Relaxed structures from a DFT study of S on Pt's site at the coherent twin boundary on (111) in Pt (Fm-3m)

They can include metastable forms and reference structures, such as a clean host or a free molecule. Learned potentials proposed many of the starting structures, and made any amorphous part.

A guest at one site (Pt191S), relaxed in r2SCAN:
192
Lattice="8.3613 -4.8274 0 0 9.6548 0 0 0 36.4897" pbc="T T T"
Pt 5.578 -3.221 2.233
Pt 1.39 -0.803 2.233
Pt 4.179 -0.804 2.238
Pt 6.968 -0.807 2.238
Pt 0 1.605 2.233
Pt 2.783 1.607 2.233
Pt 5.576 1.61 2.238
Pt 1.393 4.021 2.238
Pt 4.183 4.024 2.238
Pt 6.971 4.025 2.233
Pt 0 6.441 2.233
Pt 2.785 6.438 2.238
Pt 6.968 -4.023 4.51
Pt 2.791 -1.611 4.515
Pt 5.574 -1.609 4.512
Pt 1.394 0.805 4.51
Pt 4.18 0.805 4.512
Pt 6.968 0.805 4.512
Pt 0 3.222 4.515
Pt 2.787 3.218 4.512
Pt 5.571 3.216 4.515
Pt 1.393 5.632 4.512
Pt 4.181 5.632 4.512
Pt 0 8.046 4.51
Pt 4.185 -2.416 6.787
Pt 6.97 -2.413 6.783
Pt 0 0 6.782
Pt 2.787 -0.002 6.783
Pt 5.574 0 6.785
Pt 1.392 2.415 6.783
Pt 4.176 2.411 6.787
Pt 6.966 2.415 6.783
Pt 0 4.832 6.787
Pt 2.787 4.827 6.785
Pt 5.574 4.825 6.783
Pt 1.395 7.242 6.783
Pt 5.574 -3.218 9.085
Pt 1.393 -0.805 9.085
Pt 4.18 -0.804 9.086
Pt 6.968 -0.805 9.086
Pt 0 1.609 9.085
Pt 2.787 1.609 9.085
Pt 5.574 1.609 9.086
Pt 1.394 4.023 9.086
Pt 4.181 4.023 9.086
Pt 6.968 4.023 9.085
Pt 0 6.437 9.085
Pt 2.787 6.437 9.086
Pt 4.18 -2.413 11.387
Pt 6.967 -2.414 11.386
Pt 0 0 11.387
Pt 2.787 0.001 11.386
Pt 5.574 0 11.387
Pt 1.394 2.413 11.386
Pt 4.182 2.414 11.387
Pt 6.968 2.413 11.386
Pt 0 4.826 11.387
Pt 2.787 4.827 11.387
Pt 5.574 4.828 11.386
Pt 1.393 7.241 11.386
Pt 6.968 -4.023 13.657
Pt 2.787 -1.609 13.657
Pt 5.574 -1.609 13.658
Pt 1.394 0.805 13.657
Pt 4.181 0.805 13.658
Pt 6.968 0.804 13.658
Pt 0 3.218 13.657
Pt 2.787 3.218 13.658
Pt 5.575 3.219 13.657
Pt 1.394 5.632 13.658
Pt 4.18 5.632 13.658
Pt 0 8.046 13.657
Pt 5.574 -3.218 15.932
Pt 1.394 -0.805 15.932
Pt 4.181 -0.804 15.932
Pt 6.968 -0.805 15.932
Pt 0 1.609 15.932
Pt 2.787 1.609 15.932
Pt 5.574 1.609 15.932
Pt 1.394 4.023 15.932
Pt 4.181 4.023 15.932
Pt 6.968 4.023 15.932
Pt 0 6.437 15.932
Pt 2.787 6.436 15.932
Pt 4.181 -2.414 18.208
Pt 6.968 -2.414 18.208
Pt 0 0 18.208
Pt 2.787 0 18.208
Pt 5.574 0 18.208
Pt 1.394 2.414 18.208
Pt 4.181 2.414 18.208
Pt 6.968 2.414 18.208
Pt 0 4.827 18.208
Pt 2.787 4.827 18.208
Pt 5.574 4.827 18.208
Pt 1.394 7.241 18.208
Pt 6.968 -4.023 20.484
Pt 2.787 -1.609 20.484
Pt 5.574 -1.609 20.484
Pt 1.394 0.805 20.484
Pt 4.181 0.804 20.484
Pt 6.968 0.805 20.484
Pt 0 3.218 20.484
Pt 2.787 3.218 20.484
Pt 5.574 3.218 20.484
Pt 1.394 5.632 20.484
Pt 4.181 5.632 20.484
Pt 0 8.046 20.484
Pt 5.575 -3.219 22.758
Pt 1.394 -0.805 22.758
Pt 4.181 -0.805 22.758
Pt 6.968 -0.804 22.758
Pt 0 1.609 22.758
Pt 2.787 1.609 22.758
Pt 5.574 1.609 22.758
Pt 1.394 4.023 22.758
Pt 4.18 4.023 22.758
Pt 6.968 4.023 22.758
Pt 0 6.437 22.758
Pt 2.787 6.436 22.758
Pt 4.182 -2.414 25.028
Pt 6.968 -2.413 25.029
Pt 0 0 25.029
Pt 2.787 -0.001 25.029
Pt 5.574 0 25.029
Pt 1.393 2.414 25.029
Pt 4.18 2.413 25.028
Pt 6.967 2.414 25.029
Pt 0 4.829 25.028
Pt 2.787 4.827 25.029
Pt 5.574 4.827 25.029
Pt 1.394 7.242 25.029
Pt 6.968 -4.023 27.33
Pt 2.787 -1.609 27.33
Pt 5.574 -1.609 27.33
Pt 1.393 0.805 27.33
Pt 4.18 0.804 27.33
Pt 6.968 0.805 27.33
Pt 0 3.218 27.33
Pt 2.787 3.218 27.33
Pt 5.574 3.218 27.33
Pt 1.394 5.632 27.33
Pt 4.181 5.632 27.33
Pt 0 8.046 27.33
Pt 4.176 -2.411 29.628
Pt 6.966 -2.415 29.632
Pt 0 0 29.633
Pt 2.787 0.002 29.632
Pt 5.574 0 29.631
Pt 1.395 2.412 29.632
Pt 4.185 2.416 29.628
Pt 6.97 2.413 29.632
Pt 0 4.822 29.628
Pt 2.787 4.827 29.631
Pt 5.574 4.829 29.632
Pt 1.392 7.24 29.632
Pt 5.571 -3.216 31.901
Pt 1.394 -0.805 31.906
Pt 4.18 -0.805 31.903
Pt 6.968 -0.805 31.903
Pt 0 1.609 31.906
Pt 2.791 1.611 31.901
Pt 5.574 1.609 31.903
Pt 1.393 4.022 31.903
Pt 4.181 4.023 31.903
Pt 6.968 4.023 31.906
Pt 0 6.432 31.901
Pt 2.787 6.437 31.903
Pt 6.971 -4.025 34.182
Pt 2.783 -1.607 34.182
Pt 5.576 -1.61 34.177
Pt 1.39 0.803 34.182
Pt 4.179 0.804 34.177
Pt 6.968 0.807 34.177
Pt 0 3.213 34.182
Pt 2.785 3.217 34.177
Pt 5.578 3.221 34.182
Pt 1.393 5.634 34.177
Pt 4.183 5.631 34.177
Pt 0 8.05 34.182
Pt 4.181 -2.414 36.453
Pt 6.97 -2.418 36.453
S 0 0 36.453
Pt 2.782 0 36.453
Pt 5.574 0 36.453
Pt 1.391 2.409 36.453
Pt 4.181 2.414 36.453
Pt 6.97 2.418 36.453
Pt 0 4.827 36.453
Pt 2.787 4.827 36.453
Pt 5.579 4.827 36.453
Pt 1.391 7.245 36.453

A guest at one site (Pt191S), relaxed in r2SCAN:
192
Lattice="8.3613 -4.8274 0 0 9.6548 0 0 0 36.4897" pbc="T T T"
Pt 1.399 -0.8 2.231
Pt 4.181 -0.805 2.228
Pt 6.963 -0.802 2.226
Pt 0.001 1.612 2.241
Pt 2.787 1.609 2.241
Pt 5.574 1.609 2.228
Pt 1.392 4.02 2.241
Pt 4.179 4.015 2.231
Pt 6.974 4.027 2.224
Pt 0.002 6.439 2.229
Pt 2.787 6.428 2.224
Pt 5.573 6.433 2.229
Pt 6.968 -4.019 4.509
Pt 5.57 -1.613 4.502
Pt 8.348 -1.602 4.504
Pt 1.395 0.814 4.524
Pt 4.182 0.804 4.51
Pt 6.969 0.81 4.502
Pt 2.78 3.212 4.524
Pt 5.588 3.222 4.485
Pt 1.39 5.63 4.509
Pt 4.177 5.618 4.501
Pt 2.791 8.031 4.485
Pt 0.01 8.055 4.501
Pt 6.976 -2.411 6.781
Pt 0.001 0.017 6.78
Pt 2.773 0.013 6.777
Pt 5.566 0.004 6.773
Pt 1.414 2.401 6.83
Pt 4.162 2.419 6.777
Pt 6.96 2.422 6.764
Pt 0.001 4.818 6.781
Pt 2.773 4.818 6.78
Pt 5.565 4.835 6.769
Pt 1.383 7.245 6.769
Pt 4.169 7.243 6.764
Pt 5.566 -3.146 9.076
Pt 4.121 -0.823 9.054
Pt 6.976 -0.809 9.081
Pt 0.041 1.614 9.077
Pt 8.295 1.58 9.076
Pt 5.56 1.67 9.054
Pt 1.409 3.985 9.077
Pt 4.18 4.11 9.055
Pt 6.958 4.07 9.072
Pt 2.741 6.422 9.072
Pt 1.318 8.807 9.055
S 3.316 1.303 9.547
Pt 8.356 -4.812 11.368
Pt 6.969 -2.422 11.387
Pt 2.779 -0.01 11.398
Pt 5.614 -0.023 11.411
Pt 1.361 2.432 11.373
Pt 4.185 2.425 11.398
Pt 6.979 2.423 11.389
Pt 0.007 4.83 11.387
Pt 2.771 4.824 11.368
Pt 5.565 4.831 11.379
Pt 1.386 7.248 11.379
Pt 4.178 7.226 11.389
Pt 2.788 -1.603 13.656
Pt 5.57 -1.618 13.672
Pt 8.343 -1.599 13.681
Pt 1.38 0.817 13.659
Pt 4.183 0.803 13.685
Pt 6.973 0.812 13.672
Pt 2.77 3.223 13.659
Pt 5.569 3.214 13.656
Pt 1.394 5.644 13.658
Pt 4.17 5.626 13.659
Pt 6.957 5.625 13.658
Pt 0 8.058 13.659
Pt 8.356 -3.215 15.94
Pt 1.399 -0.805 15.931
Pt 4.174 -0.81 15.943
Pt 2.781 1.613 15.939
Pt 5.575 1.618 15.943
Pt 1.388 4.026 15.94
Pt 4.183 4.018 15.931
Pt 6.978 4.029 15.943
Pt 0.001 6.441 15.938
Pt 2.787 6.424 15.943
Pt 5.571 6.433 15.938
Pt 6.956 -0.798 15.95
Pt 6.967 -2.414 18.216
Pt 0.007 0.003 18.218
Pt 2.787 -0.001 18.213
Pt 5.572 0.001 18.214
Pt 1.393 2.414 18.215
Pt 4.181 2.414 18.213
Pt 6.969 2.416 18.213
Pt 0 4.828 18.216
Pt 2.788 4.82 18.218
Pt 5.576 4.827 18.211
Pt 1.395 7.239 18.211
Pt 4.179 7.239 18.213
Pt 6.968 -4.022 20.49
Pt 5.574 -1.61 20.489
Pt 1.395 0.803 20.489
Pt 4.183 0.803 20.487
Pt 6.968 0.804 20.489
Pt 0.002 3.217 20.491
Pt 2.789 3.218 20.489
Pt 5.575 3.219 20.487
Pt 1.393 5.631 20.49
Pt 4.182 5.632 20.487
Pt 0 8.044 20.487
Pt 2.787 8.044 20.487
Pt 5.575 -3.218 22.762
Pt 1.394 -0.805 22.761
Pt 4.181 -0.804 22.761
Pt 6.968 -0.805 22.762
Pt 0.001 1.609 22.763
Pt 2.787 1.609 22.758
Pt 5.574 1.608 22.761
Pt 1.394 4.022 22.763
Pt 4.182 4.023 22.761
Pt 6.968 4.022 22.761
Pt 0 6.436 22.762
Pt 2.788 6.436 22.761
Pt 4.181 -2.413 25.03
Pt 6.968 -2.414 25.032
Pt 0 -0.001 25.031
Pt 2.787 0.001 25.03
Pt 5.574 0 25.031
Pt 1.394 2.413 25.032
Pt 4.18 2.414 25.03
Pt 6.967 2.413 25.03
Pt 0.001 4.827 25.032
Pt 2.787 4.828 25.031
Pt 5.574 4.827 25.03
Pt 1.393 7.241 25.03
Pt 6.968 -4.022 27.33
Pt 2.787 -1.61 27.33
Pt 5.573 -1.609 27.33
Pt 1.393 0.805 27.331
Pt 4.181 0.804 27.33
Pt 6.967 0.805 27.33
Pt -0.001 3.218 27.333
Pt 2.787 3.218 27.331
Pt 5.574 3.218 27.33
Pt 1.393 5.632 27.33
Pt 4.181 5.631 27.329
Pt 0 8.046 27.329
Pt 8.36 -4.827 29.63
Pt 4.18 -2.413 29.629
Pt 6.968 -2.414 29.631
Pt 2.786 0 29.63
Pt 5.574 0 29.629
Pt 1.393 2.414 29.633
Pt 4.18 2.414 29.63
Pt 6.967 2.414 29.629
Pt 0 4.827 29.631
Pt 2.786 4.828 29.63
Pt 5.573 4.827 29.629
Pt 1.393 7.242 29.629
Pt 5.573 -3.218 31.897
Pt 1.392 -0.803 31.9
Pt 4.18 -0.803 31.899
Pt 6.968 -0.805 31.899
Pt 0 1.609 31.902
Pt 2.786 1.61 31.903
Pt 5.573 1.609 31.899
Pt 8.36 1.61 31.897
Pt 1.393 4.023 31.902
Pt 4.178 4.023 31.9
Pt 6.966 4.023 31.898
Pt 2.786 6.438 31.898
Pt 6.966 -4.022 34.171
Pt 2.786 -1.608 34.17
Pt 5.574 -1.609 34.17
Pt 1.391 0.805 34.178
Pt 4.181 0.804 34.176
Pt 6.967 0.805 34.17
Pt 0 3.218 34.175
Pt 2.786 3.22 34.178
Pt 5.572 3.219 34.17
Pt 8.359 3.219 34.17
Pt 1.392 5.633 34.171
Pt 4.179 5.633 34.17
Pt 8.359 -4.827 36.45
Pt 4.181 -2.412 36.442
Pt 6.968 -2.415 36.447
Pt 2.786 0.001 36.448
Pt 5.576 -0.001 36.446
Pt 4.179 2.414 36.448
Pt 6.966 2.413 36.442
Pt 0.002 4.827 36.447
Pt 2.786 4.829 36.45
Pt 5.572 4.828 36.443
Pt 1.392 7.243 36.443
Pt 1.393 2.414 36.454

A guest at one site (Pt191S), relaxed in r2SCAN:
192
Lattice="8.3613 -4.8274 0 0 9.6548 0 0 0 36.4897" pbc="T T T"
Pt 8.302 -3.226 2.208
Pt 4.137 -0.812 2.234
Pt 6.924 -0.808 2.229
Pt 2.748 1.59 2.235
Pt 5.543 1.603 2.238
Pt 8.335 1.573 2.218
Pt 1.362 3.994 2.234
Pt 4.157 4.004 2.238
Pt 6.938 4.009 2.247
Pt 2.759 6.406 2.229
Pt 5.527 6.437 2.218
Pt 1.354 8.808 2.208
Pt 1.332 0.772 4.436
Pt 5.543 -1.607 4.507
Pt 8.316 -1.604 4.505
Pt 4.146 0.797 4.51
Pt 6.939 0.816 4.519
Pt 2.761 3.197 4.51
Pt 5.562 3.215 4.532
Pt 8.333 3.187 4.518
Pt 1.377 5.609 4.507
Pt 4.173 5.607 4.519
Pt 6.924 5.629 4.518
Pt 2.766 8.009 4.505
S 0.625 0.365 6.557
Pt 6.938 -2.399 6.786
Pt 2.83 -0.066 6.836
Pt 5.547 0.02 6.782
Pt 8.334 0.041 6.786
Pt 4.188 2.421 6.782
Pt 1.355 2.489 6.836
Pt 6.988 2.464 6.792
Pt 2.787 4.799 6.782
Pt 5.625 4.825 6.792
Pt 1.389 7.213 6.786
Pt 4.2 7.202 6.786
Pt 5.609 -3.233 9.083
Pt 1.413 -0.803 9.121
Pt 4.225 -0.813 9.115
Pt 6.988 -0.79 9.083
Pt 0.009 1.631 9.121
Pt 2.802 1.622 9.11
Pt 5.586 1.622 9.081
Pt 4.195 4.032 9.081
Pt 6.976 4.031 9.066
Pt 1.405 4.07 9.115
Pt 0.001 6.479 9.083
Pt 2.807 6.452 9.083
Pt 4.185 -2.404 11.393
Pt 6.968 -2.403 11.399
Pt 0.006 0.007 11.387
Pt 2.799 0.015 11.409
Pt 5.586 0.014 11.399
Pt 1.409 2.422 11.409
Pt 4.2 2.428 11.396
Pt 6.983 2.423 11.39
Pt 0.007 4.832 11.393
Pt 2.802 4.836 11.399
Pt 5.587 4.841 11.39
Pt 1.4 7.241 11.399
Pt 6.976 -4.016 13.663
Pt 2.792 -1.603 13.67
Pt 5.577 -1.601 13.667
Pt 1.398 0.811 13.672
Pt 4.188 0.814 13.672
Pt 6.975 0.812 13.664
Pt 0.004 3.224 13.67
Pt 2.796 3.225 13.672
Pt 5.584 3.227 13.661
Pt 1.399 5.636 13.667
Pt 4.187 5.64 13.664
Pt 0.007 8.054 13.663
Pt 5.577 -3.213 15.937
Pt 1.397 -0.8 15.94
Pt 4.184 -0.799 15.94
Pt 6.97 -0.798 15.938
Pt 0.003 1.615 15.94
Pt 2.791 1.615 15.945
Pt 5.578 1.616 15.937
Pt 1.397 4.028 15.94
Pt 4.185 4.028 15.937
Pt 6.972 4.029 15.935
Pt 0.003 6.442 15.937
Pt 2.791 6.44 15.938
Pt 4.182 -2.409 18.214
Pt 6.969 -2.408 18.212
Pt 0.002 0.005 18.212
Pt 2.789 0.004 18.214
Pt 5.576 0.005 18.213
Pt 1.395 2.419 18.214
Pt 4.183 2.418 18.215
Pt 6.97 2.419 18.21
Pt 0.002 4.832 18.214
Pt 2.789 4.832 18.213
Pt 5.576 4.832 18.21
Pt 1.396 7.245 18.212
Pt 6.968 -4.019 20.485
Pt 2.787 -1.606 20.487
Pt 5.575 -1.606 20.487
Pt 1.394 0.808 20.488
Pt 4.18 0.808 20.488
Pt 6.968 0.809 20.486
Pt 0 3.222 20.487
Pt 2.787 3.222 20.488
Pt 5.575 3.222 20.485
Pt 1.394 5.636 20.487
Pt 4.181 5.635 20.486
Pt 0 8.049 20.485
Pt 5.573 -3.216 22.758
Pt 8.359 -3.215 22.759
Pt 1.392 -0.802 22.759
Pt 4.179 -0.802 22.76
Pt 6.965 -0.802 22.759
Pt 2.785 1.612 22.76
Pt 5.572 1.612 22.759
Pt 8.359 1.612 22.758
Pt 1.391 4.025 22.76
Pt 4.179 4.025 22.759
Pt 6.966 4.025 22.757
Pt 2.785 6.439 22.759
Pt 6.963 -2.412 25.028
Pt 2.783 0.001 25.029
Pt 5.57 0.002 25.028
Pt 8.357 0.002 25.028
Pt 1.389 2.415 25.029
Pt 4.176 2.415 25.029
Pt 6.964 2.415 25.027
Pt 2.783 4.828 25.028
Pt 5.57 4.828 25.027
Pt 8.357 4.829 25.028
Pt 1.39 7.242 25.028
Pt 4.177 7.242 25.028
Pt 5.568 -1.609 27.327
Pt 8.355 -1.61 27.328
Pt 1.387 0.804 27.329
Pt 4.174 0.804 27.328
Pt 6.961 0.805 27.326
Pt 2.78 3.218 27.328
Pt 5.568 3.218 27.327
Pt 8.355 3.217 27.327
Pt 1.387 5.632 27.327
Pt 4.174 5.632 27.326
Pt 6.961 5.632 27.327
Pt 2.78 8.046 27.328
Pt 6.958 -2.417 29.626
Pt 2.777 -0.002 29.628
Pt 5.564 -0.003 29.626
Pt 8.351 -0.002 29.626
Pt 1.383 2.412 29.628
Pt 4.17 2.411 29.627
Pt 6.957 2.411 29.625
Pt 2.776 4.825 29.626
Pt 5.563 4.825 29.625
Pt 8.35 4.825 29.628
Pt 1.383 7.239 29.626
Pt 4.171 7.239 29.626
Pt 8.348 -3.221 31.897
Pt 4.166 -0.809 31.897
Pt 6.953 -0.809 31.894
Pt 2.774 1.605 31.898
Pt 5.56 1.604 31.895
Pt 8.347 1.604 31.894
Pt 1.379 4.018 31.897
Pt 4.166 4.019 31.895
Pt 6.955 4.019 31.894
Pt 2.773 6.432 31.894
Pt 5.56 6.432 31.894
Pt 1.382 8.845 31.897
Pt 5.554 -1.616 34.166
Pt 8.342 -1.617 34.169
Pt 1.374 0.797 34.168
Pt 4.162 0.799 34.171
Pt 6.948 0.797 34.168
Pt 2.77 3.211 34.171
Pt 5.559 3.213 34.165
Pt 8.341 3.21 34.167
Pt 1.375 5.623 34.166
Pt 4.161 5.624 34.168
Pt 6.947 5.624 34.167
Pt 2.767 8.039 34.169
Pt 6.932 -2.423 36.434
Pt 2.758 -0.005 36.444
Pt 5.544 -0.008 36.445
Pt 8.335 -0.024 36.438
Pt 1.371 2.397 36.444
Pt 4.164 2.407 36.442
Pt 6.943 2.401 36.448
Pt 2.762 4.811 36.445
Pt 5.547 4.818 36.448
Pt 8.329 4.812 36.44
Pt 1.364 7.22 36.434
Pt 4.144 7.236 36.438

A guest at one site (Pt191S), relaxed in r2SCAN:
192
Lattice="8.3613 -4.8274 0 0 9.6548 0 0 0 36.4897" pbc="T T T"
Pt 5.62 -3.197 2.223
Pt 1.43 -0.776 2.235
Pt 4.203 -0.775 2.216
Pt 6.998 -0.765 2.216
Pt 0.04 1.632 2.235
Pt 5.584 1.636 2.232
Pt 1.427 4.034 2.216
Pt 4.205 4.025 2.232
Pt 7.009 4.051 2.249
Pt 2.833 6.45 2.216
Pt 0.038 6.472 2.223
Pt 2.775 1.606 2.269
Pt 7.046 -3.957 4.516
Pt 2.851 -1.634 4.463
Pt 5.597 -1.571 4.484
Pt 4.175 0.821 4.476
Pt 6.997 0.875 4.496
Pt 2.795 3.211 4.476
Pt 5.605 3.24 4.515
Pt 0.007 3.292 4.463
Pt 1.434 5.639 4.484
Pt 4.253 5.629 4.496
Pt 0.093 8.087 4.516
S 1.037 0.603 5.161
Pt 2.761 -0.036 6.71
Pt 1.345 2.416 6.71
Pt 6.935 -2.378 6.789
Pt 5.553 0.018 6.754
Pt 8.357 0.01 6.768
Pt 4.146 2.398 6.75
Pt 6.939 2.386 6.797
Pt 2.788 4.806 6.754
Pt 5.532 4.823 6.797
Pt 1.404 7.202 6.789
Pt 4.183 7.239 6.768
Pt 8.239 4.761 6.959
Pt 8.318 -3.216 9.125
Pt 4.147 -0.827 9.061
Pt 6.927 -0.807 9.081
Pt 2.728 1.58 9.053
Pt 5.509 1.58 9.086
Pt 8.322 1.596 9.097
Pt 1.354 4.011 9.061
Pt 4.119 3.988 9.086
Pt 6.882 3.978 9.139
Pt 2.761 6.409 9.081
Pt 5.539 6.416 9.097
Pt 1.37 8.818 9.125
Pt 6.933 -2.425 11.399
Pt 2.762 -0.008 11.382
Pt 5.544 -0.015 11.387
Pt 8.331 -0.022 11.389
Pt 1.371 2.403 11.382
Pt 4.152 2.401 11.385
Pt 6.937 2.388 11.409
Pt 2.755 4.816 11.387
Pt 5.533 4.82 11.409
Pt 8.326 4.811 11.408
Pt 1.362 7.223 11.399
Pt 4.143 7.232 11.389
Pt 5.548 -1.621 13.661
Pt 8.339 -1.623 13.66
Pt 1.372 0.796 13.66
Pt 4.158 0.795 13.654
Pt 6.944 0.788 13.671
Pt 2.764 3.209 13.654
Pt 5.549 3.208 13.669
Pt 8.335 3.208 13.673
Pt 1.366 5.622 13.661
Pt 4.15 5.626 13.671
Pt 6.942 5.621 13.673
Pt 2.76 8.04 13.66
Pt 8.343 -3.226 15.937
Pt 4.16 -0.811 15.931
Pt 6.948 -0.816 15.936
Pt 2.769 1.603 15.93
Pt 5.554 1.6 15.936
Pt 8.34 1.6 15.939
Pt 1.374 4.015 15.931
Pt 4.159 4.016 15.936
Pt 6.946 4.015 15.943
Pt 2.764 6.431 15.936
Pt 5.552 6.429 15.939
Pt 1.373 8.845 15.937
Pt 6.951 -2.42 18.21
Pt 2.77 -0.005 18.208
Pt 5.557 -0.006 18.209
Pt 8.345 -0.007 18.21
Pt 1.377 2.408 18.208
Pt 4.163 2.408 18.207
Pt 6.95 2.407 18.213
Pt 2.769 4.823 18.209
Pt 5.556 4.822 18.213
Pt 8.344 4.822 18.213
Pt 1.376 7.236 18.21
Pt 4.163 7.237 18.21
Pt 5.56 -1.613 20.484
Pt 8.348 -1.613 20.484
Pt 1.38 0.801 20.485
Pt 4.167 0.801 20.482
Pt 6.954 0.8 20.484
Pt 2.773 3.215 20.482
Pt 5.56 3.214 20.485
Pt 8.347 3.215 20.486
Pt 1.379 5.628 20.484
Pt 4.166 5.629 20.484
Pt 6.954 5.628 20.486
Pt 2.773 8.043 20.484
Pt 8.352 -3.22 22.758
Pt 4.171 -0.806 22.756
Pt 6.958 -0.807 22.756
Pt 2.778 1.608 22.756
Pt 5.564 1.607 22.756
Pt 8.351 1.608 22.757
Pt 1.384 4.021 22.756
Pt 4.17 4.021 22.756
Pt 6.958 4.021 22.759
Pt 2.777 6.436 22.756
Pt 5.564 6.435 22.757
Pt 1.384 8.849 22.758
Pt 6.963 -2.413 25.026
Pt 2.782 0.002 25.026
Pt 5.569 0.001 25.025
Pt 8.356 0.001 25.025
Pt 1.389 2.415 25.026
Pt 4.175 2.415 25.026
Pt 6.962 2.415 25.027
Pt 2.781 4.829 25.025
Pt 5.569 4.828 25.027
Pt 8.356 4.829 25.029
Pt 1.388 7.244 25.026
Pt 4.175 7.243 25.025
Pt 6.968 -4.019 27.328
Pt 2.787 -1.604 27.326
Pt 5.575 -1.605 27.323
Pt 1.394 0.809 27.329
Pt 4.18 0.809 27.326
Pt 6.968 0.809 27.322
Pt 0.001 3.223 27.326
Pt 2.787 3.222 27.326
Pt 5.574 3.222 27.326
Pt 1.394 5.637 27.323
Pt 4.181 5.636 27.322
Pt 0 8.051 27.328
Pt 4.187 -2.407 29.621
Pt 6.973 -2.407 29.624
Pt 0.004 0.006 29.632
Pt 2.792 0.006 29.629
Pt 5.579 0.007 29.622
Pt 1.398 2.422 29.629
Pt 4.184 2.42 29.626
Pt 6.971 2.421 29.624
Pt 0.005 4.836 29.621
Pt 2.792 4.834 29.622
Pt 5.579 4.833 29.624
Pt 1.399 7.249 29.624
Pt 5.584 -3.211 31.891
Pt 1.402 -0.795 31.898
Pt 4.191 -0.796 31.895
Pt 6.978 -0.794 31.889
Pt 0.009 1.618 31.898
Pt 2.794 1.617 31.899
Pt 5.58 1.617 31.893
Pt 1.403 4.034 31.895
Pt 4.187 4.031 31.893
Pt 6.973 4.03 31.9
Pt 0.007 6.448 31.891
Pt 2.797 6.447 31.889
Pt 6.981 -4.012 34.17
Pt 2.796 -1.596 34.165
Pt 5.582 -1.594 34.157
Pt 1.404 0.815 34.18
Pt 4.189 0.817 34.172
Pt 6.98 0.817 34.163
Pt 0.013 3.226 34.165
Pt 2.799 3.225 34.172
Pt 5.59 3.232 34.167
Pt 1.407 5.638 34.157
Pt 4.194 5.643 34.163
Pt 0.012 8.058 34.17
Pt 4.196 -2.394 36.434
Pt 6.972 -2.389 36.424
Pt 5.592 0.023 36.439
Pt 4.208 2.434 36.437
Pt 6.99 2.429 36.45
Pt 0.021 4.838 36.434
Pt 2.812 4.838 36.439
Pt 5.595 4.845 36.45
Pt 1.413 7.239 36.424
Pt 0.015 0.013 36.46
Pt 2.8 0.019 36.457
Pt 1.412 2.422 36.457
